Relaxed crystal structures

HfZn4P4 (P-3m1), relaxed in r2SCAN+rVV10:
{"group": "P-3m1", "cell": {"a": 3.847, "c": 12.899}, "sites": [["Hf", "1a", 0, 0, 0], ["P", "2d", "1/3", "2/3", 0.1171], ["Zn", "2d", "2/3", "1/3", 0.1997], ["Zn", "2d", "1/3", "2/3", 0.4169], ["P", "2d", "2/3", "1/3", 0.3762]]}

ZnSi5P (P-3m1), relaxed in r2SCAN+rVV10:
{"group": "P-3m1", "cell": {"a": 3.894, "c": 20.985}, "sites": [["Si", "2d", "1/3", "2/3", 0.0182], ["Si", "2d", "1/3", "2/3", 0.1305], ["Si", "2c", 0, 0, 0.167], ["Si", "2c", 0, 0, 0.2792], ["Si", "2d", "2/3", "1/3", 0.3158], ["P", "2d", "2/3", "1/3", 0.4234], ["Zn", "2d", "1/3", "2/3", 0.4427]]}

ZnSi5P (C2/m), relaxed in r2SCAN+rVV10:
{"group": "C2/m", "cell": {"a": 6.741, "b": 3.893, "c": 20.847, "beta": 91.17}, "sites": [["Si", "4i", 0.6679, 0, 0.0184], ["Si", "4i", 0.6753, 0, 0.1314], ["Si", "4i", 0.011, 0, 0.1681], ["Si", "4i", 0.014, 0, 0.2812], ["Si", "4i", 0.3501, 0, 0.318], ["P", "4i", 0.3873, 0, 0.426], ["Zn", "4i", 0.7215, 0, 0.4479]]}

ZnSi7AsP (R3m), relaxed in r2SCAN+rVV10:
{"group": "R3m", "cell": {"a": 3.85, "c": 47.195}, "sites": [["As", "3a", 0, 0, 0], ["Si", "3a", 0, 0, 0.3541], ["Si", "3a", 0, 0, 0.4035], ["Si", "3a", 0, 0, 0.7531], ["Si", "3a", 0, 0, 0.803], ["Si", "3a", 0, 0, 0.1529], ["Si", "3a", 0, 0, 0.2027], ["Si", "3a", 0, 0, 0.5529], ["P", "3a", 0, 0, 0.6002], ["Zn", "3a", 0, 0, 0.9449]]}

HgZn2Si8P2 (P-3m1), relaxed in r2SCAN+rVV10:
{"group": "P-3m1", "cell": {"a": 3.898, "c": 20.813}, "sites": [["Si", "2c", 0, 0, 0.0566], ["Si", "2d", "1/3", "2/3", 0.0933], ["Si", "2d", "1/3", "2/3", 0.2064], ["Si", "2d", "2/3", "1/3", 0.2436], ["P", "2d", "2/3", "1/3", 0.3527], ["Zn", "2c", 0, 0, 0.3671], ["Hg", "1b", 0, 0, 0.5]]}

HgZn3Si12P3 (P-31m), relaxed in r2SCAN+rVV10:
{"group": "P-31m", "cell": {"a": 6.759, "c": 20.747}, "sites": [["Si", "2e", 0, 0, 0.0568], ["Si", "4h", "1/3", "2/3", 0.0568], ["Si", "6k", 0.3334, 0, 0.0935], ["Si", "6k", 0.3333, 0, 0.207], ["Si", "6k", 0.6666, 0, 0.2444], ["P", "6k", 0.6669, 0, 0.3539], ["Zn", "2e", 0, 0, 0.3643], ["Zn", "4h", "1/3", "2/3", 0.3678], ["Hg", "2d", "1/3", "2/3", 0.5]]}

HgZn3Si21P3 (P-31m), relaxed in r2SCAN+rVV10:
{"group": "P-31m", "cell": {"a": 6.727, "c": 30.155}, "sites": [["Si", "6k", 0.3333, 0, 0.0128], ["Si", "6k", 0.3333, 0, 0.0908], ["Si", "2e", 0, 0, 0.1164], ["Si", "4h", "1/3", "2/3", 0.1164], ["Si", "2e", 0, 0, 0.1944], ["Si", "4h", "1/3", "2/3", 0.1944], ["Si", "6k", 0.6667, 0, 0.22], ["Si", "6k", 0.6668, 0, 0.298], ["Si", "6k", 0.3335, 0, 0.3239], ["P", "6k", 0.3332, 0, 0.3993], ["Zn", "2e", 0, 0, 0.4067], ["Zn", "4h", "1/3", "2/3", 0.4091], ["Hg", "2d", "1/3", "2/3", 0.5]]}

HgZn3Si21P3 (C2/m), relaxed in r2SCAN+rVV10:
{"group": "C2/m", "cell": {"a": 6.726, "b": 11.652, "c": 30.083, "beta": 89.47}, "sites": [["Si", "4i", 0.3328, 0, 0.0128], ["Si", "8j", 0.8328, 0.1667, 0.0128], ["Si", "4i", 0.3296, 0, 0.0911], ["Si", "8j", 0.8296, 0.1666, 0.091], ["Si", "4i", 0.9951, 0, 0.1167], ["Si", "8j", 0.9953, 0.3333, 0.1166], ["Si", "4i", 0.9918, 0, 0.1949], ["Si", "8j", 0.9921, 0.3332, 0.1949], ["Si", "4i", 0.6571, 0, 0.2205], ["Si", "8j", 0.6579, 0.3335, 0.2205], ["Si", "4i", 0.6538, 0, 0.2988], ["Si", "8j", 0.6548, 0.3337, 0.2988], ["Si", "4i", 0.3202, 0, 0.3254], ["Si", "8j", 0.82, 0.1667, 0.3243], ["P", "4i", 0.3168, 0, 0.4012], ["P", "8j", 0.8166, 0.1665, 0.3997], ["Zn", "4i", 0.9829, 0, 0.4076], ["Zn", "8j", 0.9831, 0.3333, 0.4103], ["Hg", "4h", 0, 0.2869, 0.5]]}

CdZn6Si42P6 (P-31m), relaxed in r2SCAN+rVV10:
{"group": "P-31m", "cell": {"a": 6.729, "c": 30.057}, "sites": [["Si", "6k", 0.3333, 0, 0.0128], ["Si", "6k", 0.3333, 0, 0.0911], ["Si", "2e", 0, 0, 0.1167], ["Si", "4h", "1/3", "2/3", 0.1167], ["Si", "2e", 0, 0, 0.195], ["Si", "4h", "1/3", "2/3", 0.1951], ["Si", "6k", 0.6667, 0, 0.2206], ["Si", "6k", 0.6667, 0, 0.299], ["Si", "6k", 0.3333, 0, 0.325], ["P", "6k", 0.3335, 0, 0.4006], ["Zn", "2e", 0, 0, 0.4102], ["Zn", "4h", "1/3", "2/3", 0.4077], ["Cd", "1b", 0, 0, 0.5]]}

Zn5Si28P4 (P2/m), relaxed in r2SCAN+rVV10:
{"group": "P2/m", "cell": {"a": 6.729, "b": 3.883, "c": 29.741, "beta": 90.26}, "sites": [["Si", "2m", 0.3335, 0, 0.0129], ["Si", "2n", 0.8337, 0.5, 0.013], ["Si", "2m", 0.3351, 0, 0.0921], ["Si", "2n", 0.8353, 0.5, 0.0921], ["Si", "2m", 0.0025, 0, 0.1181], ["Si", "2n", 0.5024, 0.5, 0.1179], ["Si", "2m", 0.0041, 0, 0.1973], ["Si", "2n", 0.504, 0.5, 0.197], ["Si", "2m", 0.6708, 0, 0.223], ["Si", "2n", 0.1717, 0.5, 0.2231], ["Si", "2m", 0.6721, 0, 0.3021], ["Si", "2n", 0.1734, 0.5, 0.3023], ["Si", "2m", 0.3398, 0, 0.329], ["Si", "2n", 0.8401, 0.5, 0.3279], ["P", "2m", 0.3418, 0, 0.4056], ["P", "2n", 0.842, 0.5, 0.4041], ["Zn", "2m", 0.0081, 0, 0.4153], ["Zn", "2n", 0.5094, 0.5, 0.4124], ["Zn", "1c", 0, 0, 0.5]]}

Zn5Si28P4 (P2/m), relaxed in r2SCAN+rVV10:
{"group": "P2/m", "cell": {"a": 6.728, "b": 7.77, "c": 29.566, "beta": 88.91}, "sites": [["Si", "4o", 0.3321, 0.25, 0.013], ["Si", "2m", 0.8323, 0, 0.0131], ["Si", "2n", 0.8323, 0.5, 0.0131], ["Si", "4o", 0.3255, 0.25, 0.0926], ["Si", "2m", 0.8257, 0, 0.0927], ["Si", "2n", 0.8256, 0.5, 0.0927], ["Si", "4o", -0.0099, 0.25, 0.1188], ["Si", "2m", 0.4901, 0, 0.1186], ["Si", "2n", 0.4899, 0.5, 0.1186], ["Si", "4o", -0.0166, 0.25, 0.1984], ["Si", "2m", 0.4834, 0, 0.1983], ["Si", "2n", 0.483, 0.5, 0.1982], ["Si", "4o", 0.6475, 0.2502, 0.2243], ["Si", "2m", 0.1482, 0, 0.2244], ["Si", "2n", 0.1479, 0.5, 0.2245], ["Si", "4o", 0.6408, 0.2505, 0.3039], ["Si", "2m", 0.1418, 0, 0.304], ["Si", "2n", 0.141, 0.5, 0.3042], ["Si", "4o", 0.3055, 0.25, 0.3307], ["Si", "2m", 0.8057, 0, 0.3297], ["Si", "2n", 0.8053, 0.5, 0.3305], ["P", "4o", 0.2972, 0.2499, 0.4077], ["P", "2m", 0.798, 0, 0.4065], ["P", "2n", 0.7966, 0.5, 0.4073], ["Zn", "4o", -0.0383, 0.2517, 0.4179], ["Zn", "2m", 0.4643, 0, 0.4149], ["Zn", "2n", 0.463, 0.5, 0.4152], ["Zn", "2k", 0, 0.1673, 0.5]]}

HgZn3Si21P3 (P-3m1), relaxed in r2SCAN+rVV10:
{"group": "P-3m1", "cell": {"a": 3.88, "c": 86.97}, "sites": [["Si", "2d", "1/3", "2/3", 0.0044], ["Si", "2d", "1/3", "2/3", 0.0315], ["Si", "2c", 0, 0, 0.0404], ["Si", "2c", 0, 0, 0.0674], ["Si", "2d", "2/3", "1/3", 0.0763], ["Si", "2d", "2/3", "1/3", 0.1034], ["Si", "2d", "1/3", "2/3", 0.1123], ["P", "2d", "1/3", "2/3", 0.1382], ["Zn", "2c", 0, 0, 0.143], ["Zn", "2d", "1/3", "2/3", 0.1705], ["P", "2c", 0, 0, 0.1752], ["Si", "2c", 0, 0, 0.2012], ["Si", "2d", "2/3", "1/3", 0.2101], ["Si", "2d", "2/3", "1/3", 0.2371], ["Si", "2d", "1/3", "2/3", 0.246], ["Si", "2d", "1/3", "2/3", 0.2731], ["Si", "2c", 0, 0, 0.2819], ["Si", "2c", 0, 0, 0.309], ["Si", "2d", "2/3", "1/3", 0.3179], ["Si", "2d", "2/3", "1/3", 0.3449], ["Si", "2d", "1/3", "2/3", 0.3538], ["Si", "2d", "1/3", "2/3", 0.3809], ["Si", "2c", 0, 0, 0.3898], ["Si", "2c", 0, 0, 0.4168], ["Si", "2d", "2/3", "1/3", 0.4258], ["P", "2d", "2/3", "1/3", 0.4518], ["Zn", "2d", "1/3", "2/3", 0.4558], ["Hg", "2d", "1/3", "2/3", 0.4873]]}
